Relaxed surfaces of SiPt4Ni9Te25 (P3)

Miller indices refer to the conventional cell with roughly a = 14.1 Å, c = 5.3 Å. A slab's termination, or an adsorbate's site, needn't be the most stable one. Unless it was free, the lattice is the bulk crystal's, which may come from another functional.

A (0001) slab (18 Ni, 8 Pt, 2 Si and 50 Te atoms), relaxed in r2SCAN with the first 26 atoms held:
78
Lattice="14.1213 0 0 -7.0606 12.2294 0 0 0 22.4164" pbc="T T F"
Te 2.712 5.317 9.714
Te -3.812 7.222 9.714
Te 0 8.153 9.713
Te 1.1 11.92 9.714
Te 11.896 0.64 9.847
Te 1.667 1.607 9.847
Te 5.384 2.455 9.776
Te 9.303 3.435 9.776
Te 6.495 6.339 9.776
Te 7.619 9.983 9.847
Te -1.107 4.539 9.852
Te 3.684 9.001 9.852
Te -2.576 10.919 9.852
Te 3.86 0.962 12.574
Te 7.628 1.807 12.564
Te 11.358 2.862 12.574
Te 1.115 3.812 12.568
Te 4.812 4.719 12.564
Te 8.742 5.703 12.564
Te -1.602 6.565 12.607
Te 2.176 7.56 12.607
Te 5.964 8.405 12.574
Te -4.317 9.357 12.568
Te -0.574 10.334 12.607
Te 3.201 11.289 12.568
Si 0 0 13.089
Te 3.866 0.986 7.119
Te 7.635 1.794 7.138
Te 11.335 2.855 7.119
Te 1.128 3.811 7.112
Te 4.797 4.72 7.138
Te 8.75 5.715 7.138
Te 5.981 8.388 7.119
Te -4.324 9.347 7.112
Te 3.196 11.3 7.112
Te -1.581 6.551 7.169
Te 2.178 7.584 7.169
Te -0.597 10.324 7.169
Si 0 0 7.778
Ni 5.987 0.294 8.475
Ni 9.781 1.248 8.469
Pt -0.551 2.207 8.46
Ni 3.251 3.135 8.469
Pt 7.061 4.076 8.46
Ni 10.874 5.038 8.475
Ni 0.581 5.978 8.467
Ni 4.322 6.898 8.475
Ni 8.15 7.847 8.469
Ni -2.174 8.738 8.467
Ni 1.594 9.743 8.467
Pt 5.425 10.648 8.46
Pt -4.874 11.603 8.46
Ni 5.993 0.293 13.875
Ni 9.783 1.256 13.868
Pt -0.548 2.196 13.89
Ni 3.257 3.13 13.868
Pt 7.061 4.076 13.872
Ni 10.871 5.044 13.875
Ni 0.573 5.981 13.873
Ni 4.318 6.893 13.875
Ni 8.143 7.844 13.868
Ni -2.167 8.742 13.873
Ni 1.594 9.735 13.873
Pt 5.433 10.657 13.89
Pt -4.885 11.606 13.89
Te 5.38 2.442 15.209
Te 9.316 3.438 15.209
Te 2.719 5.311 15.161
Te 6.485 6.349 15.209
Te -3.821 7.219 15.161
Te 0 8.153 15.156
Te 1.102 11.928 15.161
Te 11.881 0.642 15.274
Te 1.676 1.619 15.274
Te -1.114 4.58 15.272
Te 3.651 8.975 15.272
Te 7.625 9.968 15.274
Te -2.538 10.904 15.272

A (0001) slab (18 Ni, 8 Pt, 2 Si and 50 Te atoms), relaxed in r2SCAN with the first 39 atoms held:
78
Lattice="14.1213 0 0 -7.0606 12.2294 0 0 0 22.4164" pbc="T T F"
Te 3.866 0.986 5.869
Te 7.635 1.794 5.888
Te 11.335 2.855 5.869
Te 1.128 3.811 5.862
Te 4.797 4.72 5.888
Te 8.75 5.715 5.888
Te -1.581 6.551 5.919
Te 2.178 7.584 5.919
Te 5.981 8.388 5.869
Te -4.324 9.347 5.862
Te -0.597 10.324 5.919
Te 3.196 11.3 5.862
Si 0 0 6.528
Ni 5.987 0.294 7.225
Ni 9.781 1.248 7.219
Pt -0.551 2.207 7.21
Ni 3.251 3.135 7.219
Pt 7.061 4.076 7.21
Ni 10.874 5.038 7.225
Ni 0.581 5.978 7.217
Ni 4.322 6.898 7.225
Ni 8.15 7.847 7.219
Ni -2.174 8.738 7.217
Ni 1.594 9.743 7.217
Pt 5.425 10.648 7.21
Pt -4.874 11.603 7.21
Te 5.384 2.455 8.526
Te 9.303 3.435 8.526
Te 2.712 5.317 8.464
Te 6.495 6.339 8.526
Te -3.812 7.222 8.464
Te 0 8.153 8.463
Te 1.1 11.92 8.464
Te 11.896 0.64 8.597
Te 1.667 1.607 8.597
Te -1.107 4.539 8.602
Te 3.684 9.001 8.602
Te 7.619 9.983 8.597
Te -2.576 10.919 8.602
Te 7.629 1.811 11.337
Te 4.815 4.717 11.337
Te 8.738 5.701 11.337
Te 3.854 0.948 11.373
Te 11.373 2.864 11.373
Te 1.119 3.8 11.372
Te -1.597 6.57 11.376
Te 2.17 7.561 11.376
Te 5.954 8.417 11.373
Te -4.329 9.36 11.372
Te -0.572 10.328 11.376
Te 3.21 11.299 11.372
Si 0 0 11.976
Pt 7.061 4.076 12.647
Ni 5.997 0.288 12.653
Ni 9.784 1.263 12.658
Pt -0.546 2.202 12.717
Ni 3.263 3.125 12.658
Ni 10.873 5.049 12.653
Ni 0.573 5.982 12.651
Ni 4.312 6.892 12.653
Ni 8.135 7.842 12.658
Ni -2.166 8.742 12.651
Ni 1.593 9.735 12.651
Pt 5.426 10.656 12.717
Pt -4.881 11.601 12.717
Te 2.719 5.311 13.939
Te -3.821 7.219 13.939
Te 0 8.153 13.934
Te 1.102 11.929 13.939
Te 5.39 2.44 13.99
Te 9.314 3.448 13.99
Te 6.479 6.342 13.99
Te 11.867 0.65 14.096
Te 1.69 1.627 14.096
Te -1.117 4.597 14.063
Te 3.638 8.964 14.063
Te 7.624 9.952 14.096
Te -2.521 10.898 14.063

A (0001) slab with H added as an adsorbate (1 H, 18 Ni, 8 Pt, 2 Si and 50 Te atoms), relaxed in r2SCAN with the first 39 atoms held:
79
Lattice="14.1213 0 0 -7.0606 12.2294 0 0 0 22.4164" pbc="T T F"
Te 11.881 0.642 5.892
Te 1.676 1.619 5.892
Te -1.114 4.58 5.894
Te 3.651 8.975 5.894
Te 7.625 9.968 5.892
Te -2.538 10.904 5.894
Te 5.38 2.442 5.957
Te 9.316 3.438 5.957
Te 2.719 5.311 6.005
Te 6.485 6.349 5.957
Te -3.821 7.219 6.005
Te 0 8.153 6.01
Te 1.102 11.928 6.005
Ni 5.993 0.293 7.291
Ni 9.783 1.256 7.299
Pt -0.548 2.196 7.276
Ni 3.257 3.13 7.299
Pt 7.061 4.076 7.295
Ni 10.871 5.044 7.291
Ni 0.573 5.981 7.294
Ni 4.318 6.893 7.291
Ni 8.143 7.844 7.299
Ni -2.167 8.742 7.294
Ni 1.594 9.735 7.294
Pt 5.433 10.657 7.276
Pt -4.885 11.606 7.276
Si 0 0 8.078
Te 3.86 0.962 8.592
Te 7.628 1.807 8.602
Te 11.358 2.862 8.592
Te 1.115 3.812 8.599
Te 4.812 4.719 8.602
Te 8.742 5.703 8.602
Te -1.602 6.565 8.559
Te 2.176 7.56 8.559
Te 5.964 8.405 8.592
Te -4.317 9.357 8.599
Te -0.574 10.334 8.559
Te 3.201 11.289 8.599
Te 11.895 0.64 11.33
Te 1.667 1.608 11.33
Te 7.62 9.981 11.33
Te 5.385 2.446 11.45
Te 9.31 3.441 11.45
Te -1.105 4.567 11.385
Te 6.486 6.343 11.45
Te 3.658 8.989 11.385
Te -2.553 10.903 11.385
Te 2.722 5.312 11.519
Te -3.822 7.216 11.519
Te 0 8.153 11.535
Te 1.099 11.931 11.519
Ni 9.789 1.249 12.733
Pt -0.542 2.175 12.701
Ni 3.248 3.127 12.733
Ni 8.145 7.853 12.733
Pt 5.448 10.673 12.701
Pt -4.906 11.611 12.701
Ni 5.978 0.29 12.761
Pt 7.061 4.076 12.758
Ni 10.881 5.032 12.761
Ni 0.589 5.976 12.773
Ni 4.323 6.907 12.761
Ni -2.18 8.731 12.773
Ni 1.591 9.751 12.773
Si 0 0 13.631
Te 3.815 0.98 14.085
Te 7.641 1.794 14.082
Te 11.365 2.814 14.085
Te 1.125 3.765 14.089
Te 4.794 4.715 14.082
Te 8.747 5.72 14.082
Te -1.582 6.546 14.072
Te 2.183 7.586 14.072
Te 6.002 8.435 14.085
Te -4.362 9.373 14.089
Te -0.601 10.327 14.072
Te 3.238 11.321 14.089
H 0 0 15.132

A (0001) slab with S added as an adsorbate (18 Ni, 8 Pt, 1 S, 2 Si and 50 Te atoms), relaxed in r2SCAN with the first 39 atoms held:
79
Lattice="14.1213 0 0 -7.0606 12.2294 0 0 0 22.4164" pbc="T T F"
Te 11.881 0.642 5.892
Te 1.676 1.619 5.892
Te -1.114 4.58 5.894
Te 3.651 8.975 5.894
Te 7.625 9.968 5.892
Te -2.538 10.904 5.894
Te 5.38 2.442 5.957
Te 9.316 3.438 5.957
Te 2.719 5.311 6.005
Te 6.485 6.349 5.957
Te -3.821 7.219 6.005
Te 0 8.153 6.01
Te 1.102 11.928 6.005
Ni 5.993 0.293 7.291
Ni 9.783 1.256 7.299
Pt -0.548 2.196 7.276
Ni 3.257 3.13 7.299
Pt 7.061 4.076 7.295
Ni 10.871 5.044 7.291
Ni 0.573 5.981 7.294
Ni 4.318 6.893 7.291
Ni 8.143 7.844 7.299
Ni -2.167 8.742 7.294
Ni 1.594 9.735 7.294
Pt 5.433 10.657 7.276
Pt -4.885 11.606 7.276
Si 0 0 8.078
Te 3.86 0.962 8.592
Te 7.628 1.807 8.602
Te 11.358 2.862 8.592
Te 1.115 3.812 8.599
Te 4.812 4.719 8.602
Te 8.742 5.703 8.602
Te -1.602 6.565 8.559
Te 2.176 7.56 8.559
Te 5.964 8.405 8.592
Te -4.317 9.357 8.599
Te -0.574 10.334 8.559
Te 3.201 11.289 8.599
Te 11.897 0.637 11.343
Te 1.664 1.607 11.343
Te 7.621 9.985 11.343
Te -1.114 4.598 11.374
Te 3.636 8.965 11.374
Te -2.522 10.896 11.374
Te 5.381 2.444 11.481
Te 9.314 3.438 11.481
Te 2.716 5.307 11.535
Te 6.487 6.348 11.481
Te -3.823 7.224 11.535
Te 0 8.153 11.528
Te 1.107 11.928 11.535
Pt -0.543 2.17 12.7
Pt 5.452 10.674 12.7
Pt -4.91 11.614 12.7
Ni 5.983 0.286 12.768
Ni 9.793 1.247 12.752
Ni 3.244 3.125 12.752
Pt 7.061 4.076 12.784
Ni 10.882 5.039 12.768
Ni 0.584 5.979 12.774
Ni 4.317 6.905 12.768
Ni 8.145 7.857 12.752
Ni -2.174 8.734 12.774
Ni 1.591 9.745 12.774
Si 0 0 13.757
Te 3.816 0.964 14.087
Te 7.641 1.786 14.099
Te 11.379 2.823 14.087
Te 1.11 3.762 14.089
Te 4.787 4.719 14.099
Te 8.754 5.725 14.099
Te -1.582 6.553 14.082
Te 2.177 7.583 14.082
Te 5.987 8.443 14.087
Te -4.358 9.387 14.089
Te -0.595 10.323 14.082
Te 3.248 11.31 14.089
S 0 0 15.761

A (0001) slab with S added as an adsorbate (18 Ni, 8 Pt, 1 S, 2 Si and 50 Te atoms), relaxed in r2SCAN with the first 39 atoms held:
79
Lattice="14.1213 0 0 -7.0606 12.2294 0 0 0 22.4164" pbc="T T F"
Te 11.881 0.642 5.892
Te 1.676 1.619 5.892
Te -1.114 4.58 5.894
Te 3.651 8.975 5.894
Te 7.625 9.968 5.892
Te -2.538 10.904 5.894
Te 5.38 2.442 5.957
Te 9.316 3.438 5.957
Te 2.719 5.311 6.005
Te 6.485 6.349 5.957
Te -3.821 7.219 6.005
Te 0 8.153 6.01
Te 1.102 11.928 6.005
Ni 5.993 0.293 7.291
Ni 9.783 1.256 7.299
Pt -0.548 2.196 7.276
Ni 3.257 3.13 7.299
Pt 7.061 4.076 7.295
Ni 10.871 5.044 7.291
Ni 0.573 5.981 7.294
Ni 4.318 6.893 7.291
Ni 8.143 7.844 7.299
Ni -2.167 8.742 7.294
Ni 1.594 9.735 7.294
Pt 5.433 10.657 7.276
Pt -4.885 11.606 7.276
Si 0 0 8.078
Te 3.86 0.962 8.592
Te 7.628 1.807 8.602
Te 11.358 2.862 8.592
Te 1.115 3.812 8.599
Te 4.812 4.719 8.602
Te 8.742 5.703 8.602
Te -1.602 6.565 8.559
Te 2.176 7.56 8.559
Te 5.964 8.405 8.592
Te -4.317 9.357 8.599
Te -0.574 10.334 8.559
Te 3.201 11.289 8.599
Te 11.844 0.652 11.247
Te 9.285 3.448 11.417
Te -1.088 4.534 11.368
Te 3.696 8.98 11.358
Te 1.071 11.894 11.439
Te 1.698 1.522 11.503
Te 5.385 2.445 11.454
Te 2.754 5.277 11.534
Te 6.515 6.361 11.469
Te -3.818 7.211 11.509
Te 0.004 8.135 11.456
Te 7.689 10.025 11.495
Te -2.653 10.924 11.519
Ni 9.753 1.248 12.673
Pt -0.596 2.19 12.702
Ni 10.871 5.027 12.738
Ni 0.6 5.954 12.739
Ni 1.596 9.726 12.71
Pt 5.391 10.675 12.691
Ni 6.023 0.283 12.751
Ni 3.271 3.109 12.808
Pt 7.057 4.077 12.76
Ni 4.342 6.9 12.757
Ni 8.171 7.85 12.802
Ni -2.135 8.688 12.754
Pt -4.745 11.556 13.018
Si 13.85 0.067 13.632
Te -1.555 6.511 14.046
Te 2.182 7.576 14.031
Te 3.169 11.322 14.046
Te 7.658 1.789 14.064
Te 11.299 2.822 14.058
Te 1.095 3.774 14.101
Te 4.812 4.729 14.112
Te 8.747 5.699 14.104
Te 5.975 8.437 14.102
Te -0.551 10.289 14.059
Te 4.032 1.034 14.197
Te -4.2 9.201 14.197
S -6.041 11.924 15.167

A (0001) slab (18 Ni, 8 Pt, 2 Si and 50 Te atoms), relaxed in r2SCAN with the first 39 atoms held:
78
Lattice="14.1213 0 0 -7.0606 12.2294 0 0 0 22.4164" pbc="T T F"
Te 11.881 0.642 5.892
Te 1.676 1.619 5.892
Te -1.114 4.58 5.894
Te 3.651 8.975 5.894
Te 7.625 9.968 5.892
Te -2.538 10.904 5.894
Te 5.38 2.442 5.957
Te 9.316 3.438 5.957
Te 2.719 5.311 6.005
Te 6.485 6.349 5.957
Te -3.821 7.219 6.005
Te 0 8.153 6.01
Te 1.102 11.928 6.005
Ni 5.993 0.293 7.291
Ni 9.783 1.256 7.299
Pt -0.548 2.196 7.276
Ni 3.257 3.13 7.299
Pt 7.061 4.076 7.295
Ni 10.871 5.044 7.291
Ni 0.573 5.981 7.294
Ni 4.318 6.893 7.291
Ni 8.143 7.844 7.299
Ni -2.167 8.742 7.294
Ni 1.594 9.735 7.294
Pt 5.433 10.657 7.276
Pt -4.885 11.606 7.276
Si 0 0 8.078
Te 3.86 0.962 8.592
Te 7.628 1.807 8.602
Te 11.358 2.862 8.592
Te 1.115 3.812 8.599
Te 4.812 4.719 8.602
Te 8.742 5.703 8.602
Te -1.602 6.565 8.559
Te 2.176 7.56 8.559
Te 5.964 8.405 8.592
Te -4.317 9.357 8.599
Te -0.574 10.334 8.559
Te 3.201 11.289 8.599
Te 11.883 0.643 11.308
Te 1.676 1.616 11.308
Te 7.622 9.97 11.308
Te 5.387 2.454 11.421
Te 9.303 3.438 11.421
Te -1.108 4.563 11.354
Te 6.492 6.337 11.421
Te 3.663 8.989 11.354
Te -2.555 10.907 11.354
Te 2.725 5.31 11.476
Te -3.825 7.214 11.476
Te 0 8.153 11.465
Te 1.099 11.935 11.476
Ni 5.987 0.291 12.724
Ni 9.782 1.251 12.713
Pt -0.55 2.208 12.701
Ni 3.253 3.132 12.713
Pt 7.061 4.076 12.736
Ni 10.875 5.039 12.724
Ni 0.587 5.983 12.722
Ni 4.319 6.899 12.724
Ni 8.147 7.846 12.713
Ni -2.173 8.73 12.722
Ni 1.586 9.746 12.722
Pt 5.424 10.649 12.701
Pt -4.874 11.602 12.701
Si 0 0 13.368
Te -1.58 6.558 14.029
Te 2.171 7.582 14.029
Te -0.591 10.318 14.029
Te 3.852 0.982 14.062
Te 7.64 1.793 14.062
Te 11.345 2.845 14.062
Te 1.13 3.803 14.065
Te 4.794 4.716 14.062
Te 8.748 5.719 14.062
Te 5.985 8.403 14.062
Te -4.332 9.349 14.065
Te 3.202 11.307 14.065

A (0001) slab (18 Ni, 8 Pt, 2 Si and 50 Te atoms), relaxed in HSE06+D4 with the first 39 atoms held:
78
Lattice="14.1213 0 0 -7.0606 12.2294 0 0 0 22.4164" pbc="T T F"
Te 11.881 0.642 5.892
Te 1.676 1.619 5.892
Te -1.114 4.58 5.894
Te 3.651 8.975 5.894
Te 7.625 9.968 5.892
Te -2.538 10.904 5.894
Te 5.38 2.442 5.957
Te 9.316 3.438 5.957
Te 2.719 5.311 6.005
Te 6.485 6.349 5.957
Te -3.821 7.219 6.005
Te 0 8.153 6.01
Te 1.102 11.928 6.005
Ni 5.993 0.293 7.291
Ni 9.783 1.256 7.299
Pt -0.548 2.196 7.276
Ni 3.257 3.13 7.299
Pt 7.061 4.076 7.295
Ni 10.871 5.044 7.291
Ni 0.573 5.981 7.294
Ni 4.318 6.893 7.291
Ni 8.143 7.844 7.299
Ni -2.167 8.742 7.294
Ni 1.594 9.735 7.294
Pt 5.433 10.657 7.276
Pt -4.885 11.606 7.276
Si 0 0 8.078
Te 3.86 0.962 8.592
Te 7.628 1.807 8.602
Te 11.358 2.862 8.592
Te 1.115 3.812 8.599
Te 4.812 4.719 8.602
Te 8.742 5.703 8.602
Te -1.602 6.565 8.559
Te 2.176 7.56 8.559
Te 5.964 8.405 8.592
Te -4.317 9.357 8.599
Te -0.574 10.334 8.559
Te 3.201 11.289 8.599
Te 11.919 0.631 10.979
Te 1.648 1.592 10.979
Te -1.108 4.529 11.036
Te 3.693 9.006 11.036
Te 7.615 10.007 10.979
Te -2.585 10.924 11.036
Te 5.391 2.462 11.072
Te 9.294 3.438 11.072
Te 2.725 5.313 11.11
Te 6.497 6.33 11.072
Te -3.822 7.213 11.11
Te 0 8.153 11.081
Te 1.097 11.933 11.11
Ni 5.991 0.299 12.346
Ni 9.787 1.246 12.321
Ni 3.246 3.13 12.321
Ni 10.867 5.039 12.346
Ni 0.589 5.986 12.329
Ni 4.324 6.892 12.346
Ni 8.148 7.853 12.321
Ni -2.172 8.726 12.329
Ni 1.582 9.747 12.329
Pt -0.555 2.212 12.356
Pt 7.061 4.076 12.371
Pt 5.422 10.643 12.356
Pt -4.867 11.604 12.356
Si 0 0 13.038
Te 7.656 1.786 13.647
Te 4.779 4.706 13.647
Te 8.746 5.737 13.647
Te -1.568 6.557 13.608
Te 2.166 7.593 13.608
Te -0.598 10.308 13.608
Te 3.867 1.001 13.657
Te 11.321 2.848 13.657
Te 1.145 3.821 13.654
Te 5.994 8.38 13.657
Te -4.324 9.328 13.654
Te 3.179 11.311 13.654

A (0001) slab with H added as an adsorbate (1 H, 18 Ni, 8 Pt, 2 Si and 50 Te atoms), relaxed in HSE06+D4 with the first 39 atoms held:
79
Lattice="14.1213 0 0 -7.0606 12.2294 0 0 0 22.4164" pbc="T T F"
Te 11.881 0.642 5.892
Te 1.676 1.619 5.892
Te -1.114 4.58 5.894
Te 3.651 8.975 5.894
Te 7.625 9.968 5.892
Te -2.538 10.904 5.894
Te 5.38 2.442 5.957
Te 9.316 3.438 5.957
Te 2.719 5.311 6.005
Te 6.485 6.349 5.957
Te -3.821 7.219 6.005
Te 0 8.153 6.01
Te 1.102 11.928 6.005
Ni 5.993 0.293 7.291
Ni 9.783 1.256 7.299
Pt -0.548 2.196 7.276
Ni 3.257 3.13 7.299
Pt 7.061 4.076 7.295
Ni 10.871 5.044 7.291
Ni 0.573 5.981 7.294
Ni 4.318 6.893 7.291
Ni 8.143 7.844 7.299
Ni -2.167 8.742 7.294
Ni 1.594 9.735 7.294
Pt 5.433 10.657 7.276
Pt -4.885 11.606 7.276
Si 0 0 8.078
Te 3.86 0.962 8.592
Te 7.628 1.807 8.602
Te 11.358 2.862 8.592
Te 1.115 3.812 8.599
Te 4.812 4.719 8.602
Te 8.742 5.703 8.602
Te -1.602 6.565 8.559
Te 2.176 7.56 8.559
Te 5.964 8.405 8.592
Te -4.317 9.357 8.599
Te -0.574 10.334 8.559
Te 3.201 11.289 8.599
Te 11.927 0.629 10.976
Te 1.642 1.586 10.976
Te -1.105 4.529 11.032
Te 3.691 9.008 11.032
Te 7.613 10.015 10.976
Te -2.586 10.922 11.032
Te 5.386 2.456 11.077
Te 9.301 3.437 11.077
Te 2.723 5.312 11.122
Te 6.494 6.337 11.077
Te -3.821 7.215 11.122
Te 0 8.153 11.106
Te 1.099 11.931 11.122
Ni 9.794 1.244 12.317
Pt -0.545 2.181 12.326
Ni 3.241 3.126 12.317
Ni 0.587 5.979 12.343
Ni 8.147 7.86 12.317
Ni -2.176 8.731 12.343
Ni 1.589 9.749 12.343
Pt 5.444 10.666 12.326
Pt -4.899 11.611 12.326
Ni 5.979 0.297 12.352
Pt 7.061 4.076 12.369
Ni 10.875 5.029 12.352
Ni 4.329 6.903 12.352
Si 0 0 13.251
Te 7.65 1.784 13.642
Te 4.781 4.712 13.642
Te 8.751 5.733 13.642
Te -1.574 6.548 13.614
Te 2.177 7.593 13.614
Te -0.603 10.318 13.614
Te 3.827 0.999 13.657
Te 11.343 2.814 13.657
Te 1.138 3.784 13.652
Te 6.012 8.416 13.657
Te -4.352 9.351 13.652
Te 3.214 11.323 13.652
H 0 0 14.751

A (0001) slab with S added as an adsorbate (18 Ni, 8 Pt, 1 S, 2 Si and 50 Te atoms), relaxed in HSE06+D4 with the first 39 atoms held:
79
Lattice="14.1213 0 0 -7.0606 12.2294 0 0 0 22.4164" pbc="T T F"
Te 11.881 0.642 5.892
Te 1.676 1.619 5.892
Te -1.114 4.58 5.894
Te 3.651 8.975 5.894
Te 7.625 9.968 5.892
Te -2.538 10.904 5.894
Te 5.38 2.442 5.957
Te 9.316 3.438 5.957
Te 2.719 5.311 6.005
Te 6.485 6.349 5.957
Te -3.821 7.219 6.005
Te 0 8.153 6.01
Te 1.102 11.928 6.005
Ni 5.993 0.293 7.291
Ni 9.783 1.256 7.299
Pt -0.548 2.196 7.276
Ni 3.257 3.13 7.299
Pt 7.061 4.076 7.295
Ni 10.871 5.044 7.291
Ni 0.573 5.981 7.294
Ni 4.318 6.893 7.291
Ni 8.143 7.844 7.299
Ni -2.167 8.742 7.294
Ni 1.594 9.735 7.294
Pt 5.433 10.657 7.276
Pt -4.885 11.606 7.276
Si 0 0 8.078
Te 3.86 0.962 8.592
Te 7.628 1.807 8.602
Te 11.358 2.862 8.592
Te 1.115 3.812 8.599
Te 4.812 4.719 8.602
Te 8.742 5.703 8.602
Te -1.602 6.565 8.559
Te 2.176 7.56 8.559
Te 5.964 8.405 8.592
Te -4.317 9.357 8.599
Te -0.574 10.334 8.559
Te 3.201 11.289 8.599
Te 11.929 0.628 10.995
Te 1.64 1.584 10.995
Te -1.114 4.566 11.023
Te 3.663 8.981 11.023
Te 7.613 10.017 10.995
Te -2.549 10.911 11.023
Te 5.384 2.452 11.108
Te 9.306 3.437 11.108
Te 2.717 5.3 11.142
Te 6.492 6.341 11.108
Te -3.829 7.226 11.142
Te 0 8.153 11.111
Te 1.112 11.933 11.142
Ni 9.799 1.244 12.341
Pt -0.544 2.178 12.326
Ni 3.239 3.121 12.341
Ni 8.144 7.864 12.341
Pt 5.447 10.669 12.326
Pt -4.902 11.612 12.326
Ni 5.986 0.294 12.362
Pt 7.061 4.076 12.395
Ni 10.874 5.038 12.362
Ni 0.584 5.983 12.35
Ni 4.322 6.898 12.362
Ni -2.171 8.732 12.35
Ni 1.587 9.743 12.35
Si 0 0 13.366
Te -1.578 6.553 13.631
Te 2.174 7.586 13.631
Te -0.597 10.319 13.631
Te 3.826 0.98 13.663
Te 7.65 1.779 13.663
Te 11.36 2.823 13.663
Te 1.123 3.782 13.659
Te 4.776 4.715 13.663
Te 8.756 5.736 13.663
Te 5.996 8.426 13.663
Te -4.347 9.366 13.659
Te 3.224 11.311 13.659
S 0 0 15.36

A (0001) slab with S added as an adsorbate (18 Ni, 8 Pt, 1 S, 2 Si and 50 Te atoms), relaxed in HSE06+D4 with the first 39 atoms held:
79
Lattice="14.1213 0 0 -7.0606 12.2294 0 0 0 22.4164" pbc="T T F"
Te 11.881 0.642 5.892
Te 1.676 1.619 5.892
Te -1.114 4.58 5.894
Te 3.651 8.975 5.894
Te 7.625 9.968 5.892
Te -2.538 10.904 5.894
Te 5.38 2.442 5.957
Te 9.316 3.438 5.957
Te 2.719 5.311 6.005
Te 6.485 6.349 5.957
Te -3.821 7.219 6.005
Te 0 8.153 6.01
Te 1.102 11.928 6.005
Ni 5.993 0.293 7.291
Ni 9.783 1.256 7.299
Pt -0.548 2.196 7.276
Ni 3.257 3.13 7.299
Pt 7.061 4.076 7.295
Ni 10.871 5.044 7.291
Ni 0.573 5.981 7.294
Ni 4.318 6.893 7.291
Ni 8.143 7.844 7.299
Ni -2.167 8.742 7.294
Ni 1.594 9.735 7.294
Pt 5.433 10.657 7.276
Pt -4.885 11.606 7.276
Si 0 0 8.078
Te 3.86 0.962 8.592
Te 7.628 1.807 8.602
Te 11.358 2.862 8.592
Te 1.115 3.812 8.599
Te 4.812 4.719 8.602
Te 8.742 5.703 8.602
Te -1.602 6.565 8.559
Te 2.176 7.56 8.559
Te 5.964 8.405 8.592
Te -4.317 9.357 8.599
Te -0.574 10.334 8.559
Te 3.201 11.289 8.599
Te 11.87 0.649 10.907
Te -1.09 4.513 11.022
Te 3.716 9.006 11.009
Te 1.662 1.525 11.088
Te 5.393 2.463 11.067
Te 9.283 3.443 11.061
Te 2.747 5.298 11.134
Te 6.516 6.35 11.087
Te -3.811 7.203 11.111
Te 0.015 8.136 11.055
Te 7.664 10.051 11.083
Te -2.645 10.935 11.093
Te 1.087 11.904 11.074
Ni 6.023 0.293 12.326
Ni 9.765 1.245 12.285
Pt -0.594 2.2 12.324
Ni 10.87 5.029 12.343
Ni 0.602 5.964 12.327
Ni 4.343 6.901 12.348
Ni -2.132 8.695 12.312
Ni 1.596 9.734 12.308
Pt 5.394 10.672 12.313
Ni 3.259 3.114 12.361
Pt 7.057 4.08 12.369
Ni 8.169 7.862 12.358
Pt -4.742 11.565 12.555
Si 13.858 0.07 13.233
Te 7.658 1.782 13.631
Te 11.291 2.827 13.646
Te -1.549 6.532 13.601
Te 2.18 7.59 13.593
Te -0.571 10.291 13.607
Te 3.164 11.323 13.633
Te 4.021 1.041 13.714
Te 1.114 3.788 13.66
Te 4.791 4.72 13.66
Te 8.746 5.726 13.659
Te 5.989 8.424 13.665
Te -4.202 9.214 13.706
S -5.972 11.909 14.704
